Relaxed structures: amorphous Fe67B27Y6

A learned potential made each cell by melting and quenching, and DFT then relaxed it at 0 K.

A cell of the glass, with its volume free (B26Fe65Y6), relaxed in r2SCAN:
97
Lattice="10.3076 0 0 0 10.3076 0 0 0 10.3076" pbc="T T T"
Fe 0.82 1.3 0.254
Fe 6.351 0.742 0.409
Fe 4.709 9.117 0.43
Fe 0.069 8.823 0.483
B 4.217 3.267 0.669
Fe 2.108 3.417 0.775
Fe 3.437 1.133 0.991
Fe 10.296 6.259 0.976
Fe 8.999 0.29 1.116
Fe 10.134 3.805 1.137
Fe 5.72 6.605 1.127
Fe 7.98 2.53 1.277
Fe 3.312 5.5 1.297
Fe 5.941 4.261 1.474
B 3.959 7.579 1.613
Fe 1.819 7.677 1.778
B 9.947 1.828 1.878
B 5.092 0.043 2.098
Fe 5.409 2.068 2.15
Fe 8.335 4.919 2.467
Fe 1.065 10.168 2.479
Fe 7.195 0.162 2.598
Fe 3.543 3.466 2.743
Fe 3.385 9.279 2.653
Fe 1.329 2.341 2.823
B 4.674 5.277 2.776
Y 8.963 7.967 2.885
Fe 5.729 8.373 3.044
B 9.552 3.16 3.051
Fe 7.209 2.754 3.534
B 5.528 3.932 3.529
Y 1.03 5.242 3.528
Fe 3.665 6.91 3.541
Fe 3.272 1.153 3.556
Fe 9.18 1.149 3.695
Fe 6.394 5.895 3.656
Fe 5.437 0.266 4.187
Fe 1.478 8.063 4.308
B 2.316 9.889 4.444
B 0.223 2.85 4.563
Fe 4.048 4.793 4.735
B 6.995 7.652 4.663
Fe 4.996 2.426 4.81
Fe 7.647 9.728 4.908
Fe 8.732 3.737 4.952
Fe 2.24 2.951 5.084
Fe 3.896 8.819 5.111
Fe 1.002 0.897 5.177
B 9.974 7.063 5.285
B 5.862 8.817 5.266
Fe 8.114 5.958 5.375
B 8.502 7.926 5.439
Fe 6.441 4.243 5.632
B 9.133 0.65 5.66
Fe 7.341 1.697 5.807
Fe 5.326 6.805 5.81
Fe 9.998 9.188 5.777
Fe 2.83 6.684 5.981
Fe 3.489 0.873 6.155
B 3.88 3.217 6.232
B 2.728 4.502 6.365
B 0.842 7.528 6.411
Fe 9.888 2.245 6.6
Fe 2.033 9.249 6.602
Fe 5.855 0.056 6.78
Y 0.282 4.974 6.943
Fe 6.98 8.123 6.923
Fe 4.595 4.916 7.118
B 7.034 5.735 7.205
Fe 5.46 2.543 7.326
Fe 9.018 7.154 7.405
Fe 8.462 0.033 7.511
Fe 7.901 3.271 7.556
Fe 4.243 8.678 7.833
Fe 0.833 0.696 7.945
B 2.71 5.349 7.88
B 3.9 6.646 7.869
B 2.928 0.113 7.999
B 6.23 4.443 8.14
Fe 1.909 7.23 8.126
B 6.803 1.198 8.318
Fe 0.128 8.781 8.304
Y 2.8 2.726 8.497
Fe 5.804 6.711 8.613
Fe 4.74 0.552 8.902
Fe 0.065 3.131 9.153
B 10.176 6.922 9.274
Fe 8.503 1.659 9.376
B 9.709 10.301 9.457
Fe 4.586 4.905 9.579
Fe 6 2.849 9.697
Fe 1.504 5.303 9.677
Y 8.122 5.171 9.781
Y 7.545 8.707 9.79
Fe 2.279 9.6 9.753
Fe 3.52 7.23 9.908
B 1.369 7.484 10.03

A cell of the glass, with its volume free (B28Fe69Y6), relaxed in r2SCAN:
103
Lattice="10.4589 0 0 0 10.4589 0 0 0 10.4589" pbc="T T T"
B 8.188 1.239 0.05
Fe 4.756 0.708 0.057
Fe 7.015 8.009 0.124
Fe 0.4 9.051 0.106
B 5.181 9.109 0.341
Fe 8.989 5.08 0.435
Fe 3.069 8.668 0.397
B 2.88 1.632 0.787
Fe 2.588 3.791 0.753
B 6.69 6.065 0.843
Fe 6.911 10.213 0.926
Fe 2.84 6.401 0.983
B 8.7 8.844 0.958
Fe 4.847 4.922 1.116
Fe 6.486 2.22 1.217
Fe 0.89 2.262 1.38
B 4.304 2.437 1.367
B 0.407 4.341 1.401
Fe 0.28 6.598 1.422
Fe 8.995 2.844 1.5
Fe 9.277 0.275 1.683
Fe 1.33 10.457 1.739
Fe 8.267 6.966 2.01
B 10.08 8.574 2.029
Fe 3.773 10.223 2.067
Fe 1.783 8.142 2.388
Fe 7.052 4.687 2.457
Y 5.09 7.539 2.655
B 0.145 3.371 2.928
Fe 4.873 3.603 2.988
Fe 9.585 5.08 3.012
Fe 8.258 9.098 3.152
Y 2.567 1.959 3.518
Y 6.229 0.669 3.648
Y 2.217 5.327 3.573
B 2.218 9.819 3.574
Fe 10.23 1.478 3.703
Fe 8.324 2.984 3.797
Fe 10.193 7.244 3.784
Fe 0.124 9.592 3.758
Fe 5.269 5.307 4.746
Fe 7.976 5.286 4.721
Fe 3.92 9.772 4.717
Fe 2.163 8.165 4.811
Fe 6.11 3.122 4.894
Fe 10.421 3.687 4.972
B 4.004 3.633 5.055
B 3.961 6.885 5.104
B 9.97 5.766 5.399
Fe 1.215 0.023 5.563
Y 6.964 7.931 5.574
Fe 4.181 1.501 5.716
B 0.439 1.92 5.75
Fe 10.207 8.273 5.971
Y 8.656 0.362 6.093
Fe 2.25 3.058 6.183
Fe 1.373 6.463 6.183
B 6.132 1.554 6.42
B 9.088 4.538 6.4
Fe 3.369 5.147 6.476
B 4.948 6.478 6.541
Fe 7.589 2.989 6.611
Fe 6.689 5.245 6.737
Fe 3.745 8.149 6.69
Fe 5.334 10.166 6.769
B 9.793 2.912 6.855
B 1.641 8.553 6.905
Fe 4.913 3.305 7.084
Fe 2.765 10.298 7.194
Fe 8.917 6.496 7.267
Fe 0.532 4.69 7.477
B 9.206 8.534 7.801
Fe 1.005 1.792 7.892
Fe 0.337 9.868 8.048
Fe 5.732 7.623 8.073
Fe 3.705 1.593 8.324
Fe 0.546 7.326 8.305
Fe 9.027 1.667 8.42
B 6.464 3.954 8.405
Fe 8.549 4.09 8.399
Fe 2.577 3.887 8.541
Fe 4.93 5.305 8.491
Fe 2.913 6.73 8.533
B 7.71 8.14 8.527
Fe 6.583 1.83 8.736
B 2.027 8.763 8.843
Fe 4.132 9.298 8.884
Fe 6.391 9.849 8.928
B 9.807 5.57 8.979
Fe 7.339 6.072 9.153
Fe 8.696 9.843 9.485
Fe 0.117 3.448 9.736
Fe 2.234 0.227 9.752
B 1.952 2.276 9.82
Fe 4.668 3.173 9.764
B 3.483 5.161 9.943
Fe 9.266 7.391 9.863
B 8.395 2.877 10.003
Fe 1.181 5.476 9.978
Fe 10.434 1.027 10.134
Fe 4.905 6.983 10.239
B 1.534 7.45 10.182
Fe 6.827 4.134 10.421

A cell of the glass, with its volume free (B26Fe65Y6), relaxed in r2SCAN:
97
Lattice="10.2883 0 0 0 10.2883 0 0 0 10.2883" pbc="T T T"
Fe 1.056 5.039 0.03
Fe 5.929 4.521 0.056
Fe 7.673 9.584 0.138
Fe 3.878 0.966 0.47
B 10.212 0.741 0.698
Fe 6.396 1.399 0.672
B 8.16 7.545 0.778
Fe 5.328 9.12 0.81
Fe 1.855 10.169 0.783
Fe 0.149 2.808 1.094
Fe 5.973 6.699 1.139
Fe 7.75 3.094 1.384
Fe 9.995 9.05 1.394
Fe 4.768 3.087 1.549
B 4.573 5.188 1.591
Y 2.824 7.226 1.583
Fe 9.99 6.726 1.834
Fe 2.577 4.183 1.898
Fe 8.511 0.852 1.997
B 0.58 4.784 2.002
B 6.705 10.101 2.043
B 7.823 6.463 2.195
Fe 7.936 8.553 2.516
Fe 2.831 1.829 2.598
Fe 0.628 0.735 2.689
Fe 4.982 0.672 2.696
Fe 6.452 4.855 2.656
B 9.112 2.538 2.926
Fe 8.95 4.653 2.899
Fe 2.922 9.656 3.292
B 9.313 9.742 3.343
Fe 6.895 2.607 3.53
Fe 0.81 3.097 3.474
B 4.628 2.771 3.555
Fe 4.057 5.182 3.659
Fe 0.656 8.497 3.705
Fe 1.12 5.565 3.914
Fe 7.161 0.213 4.088
Fe 8.792 6.823 4.059
Y 5.781 7.658 4.062
Fe 9.346 1.109 4.475
Fe 2.804 7.316 4.48
Fe 2.804 3.205 4.742
Fe 9.14 3.297 4.891
Fe 4.956 1.228 4.968
Fe 2.313 0.863 5.124
Fe 7.241 4.951 5.106
B 9.428 5.247 5.084
Fe 8.606 8.911 5.146
Fe 5.203 3.645 5.352
B 2.008 9.066 5.365
B 0.642 2.112 5.456
Fe 4.043 9.394 5.518
Fe 2.928 5.349 5.878
Fe 7.268 2.255 5.978
B 8.285 0.414 6.149
Fe 0.736 4.128 6.183
Fe 0.289 10.188 6.207
B 3.74 2.116 6.267
Y 0.462 7.135 6.269
Fe 6.393 9.83 6.344
Fe 5.181 5.848 6.473
B 5.326 7.931 6.73
B 5.407 2.273 6.938
Fe 8.818 4.427 7.011
Fe 3.224 7.506 7.028
Fe 9.498 1.877 7.056
Fe 1.886 2.085 7.3
Y 7.649 6.995 7.311
Fe 2.265 9.709 7.429
Fe 3.848 3.71 7.514
B 4.392 9.111 7.515
Fe 6.553 3.918 7.69
Fe 4.268 0.827 7.834
Fe 8.724 9.75 7.936
B 3.691 5.768 7.974
Fe 1.88 4.952 8.118
Fe 6.922 1.23 8.238
B 10.228 5.405 8.209
B 8.272 2.977 8.289
B 5.185 5.084 8.506
Fe 6.163 9.126 8.556
Fe 0.583 0.726 8.83
Fe 0.144 3.353 8.756
Fe 4.915 7.159 9.046
B 2.595 0.756 9.095
Fe 5.021 2.624 9.249
Y 0.686 7.795 9.318
Fe 3.564 9.182 9.428
B 5.394 0.358 9.529
B 7.111 2.955 9.595
Fe 8.808 1.702 9.783
Fe 2.441 2.787 9.816
B 9.517 9.937 9.817
B 6.834 7.763 9.913
Fe 3.588 5.023 9.981
Y 8.51 5.179 10.104

A cell of the glass, with its volume free (B28Fe69Y6), relaxed in r2SCAN:
103
Lattice="10.433 0 0 0 10.433 0 0 0 10.433" pbc="T T T"
Fe 8.393 7.45 0.106
Fe 10.276 2.843 0.614
Fe 8.277 4.391 0.625
Fe 0.995 10.154 0.604
Fe 1.636 4.969 0.819
Fe 5.916 3.379 0.921
Fe 6.294 6.159 0.854
Fe 6.37 8.698 0.932
B 2.161 3.026 1.112
Fe 0.352 6.973 1.166
Fe 5.793 0.534 1.492
Fe 3.988 2.034 1.536
B 2.348 6.863 1.513
B 10.198 4.814 1.556
Fe 4.162 7.893 1.674
B 1.819 8.551 1.71
B 1.706 1.411 1.802
Fe 7.7 2.079 1.876
Fe 3.25 10.192 1.88
B 7.998 8.058 2.077
Fe 8.739 6.166 2.269
Fe 9.962 8.814 2.323
Y 3.973 4.961 2.392
Fe 9.888 1.09 2.522
Fe 6.89 4.707 2.697
Fe 7.853 10 2.654
Fe 1.011 3.071 2.925
Fe 9.167 3.659 3
Fe 6.356 7.185 3.086
Fe 1.293 10.15 3.118
B 4.567 0.781 3.266
Fe 5.675 2.636 3.381
B 6.287 0.576 3.495
Fe 2.897 1.909 3.649
Fe 2.527 8.145 3.565
Fe 4.908 9.129 3.783
Y 0.81 5.778 3.86
Fe 8.694 7.823 4.171
B 3.266 0.01 4.309
B 7.359 3.667 4.323
Fe 7.857 1.638 4.403
B 10.035 2.121 4.356
Fe 9.428 10.304 4.721
Fe 8.512 5.457 4.792
Fe 7.063 9.572 4.79
Fe 4.1 7.061 4.868
B 8.978 3.376 5.049
Fe 6.23 5.395 4.972
B 6.184 7.628 5.049
Fe 1.242 0.808 5.099
Fe 0.62 8.648 5.067
Fe 5.284 0.958 5.348
Fe 1.221 3.151 5.516
Y 3.892 4.006 5.471
B 2.069 7.262 5.64
Fe 2.968 9.228 6.01
Fe 7.233 3.331 6.338
Fe 3.204 1.301 6.416
Fe 10.005 6.871 6.364
Fe 5.393 8.983 6.37
Fe 9.705 1.999 6.466
Fe 7.708 7.873 6.546
Fe 9.8 4.403 6.694
Fe 5.352 6.664 6.792
Fe 1.635 5.375 6.873
B 3.227 6.778 6.874
B 1.221 1.487 7
Fe 0.131 10.098 7.042
B 5.852 4.676 7.111
Y 7.565 0.548 7.229
Fe 7.774 5.476 7.357
Fe 5.09 2.646 7.6
Fe 1.397 8.012 7.608
Fe 4.801 0.114 7.875
Fe 2.267 3.057 7.884
Fe 4.071 5.074 8.143
Fe 3.939 8.143 8.333
Fe 9.251 8.483 8.277
Fe 2.305 10.363 8.369
B 2.45 6.487 8.527
Fe 8.758 3.099 8.642
B 7.822 7.126 8.57
Fe 0.323 1.62 8.837
B 3.738 1.592 8.78
Fe 6.447 8.829 8.821
Fe 6.515 4.023 9.049
Fe 5.897 6.493 9.002
B 0.491 9.51 9.048
B 2.257 4.833 9.13
Y 10.296 5.677 9.175
B 7.705 5.675 9.534
Fe 5.776 1.557 9.726
B 1.492 3.403 9.826
Fe 3.737 3.432 9.931
Fe 2.02 8.133 10.06
B 10.241 8.363 10.143
Fe 4.221 9.968 10.125
Fe 2.303 1.483 10.231
B 5.05 4.905 10.201
B 4.909 7.904 10.17
Y 8.636 0.117 10.341
B 7.58 2.617 10.268
Fe 3.598 6.274 10.284
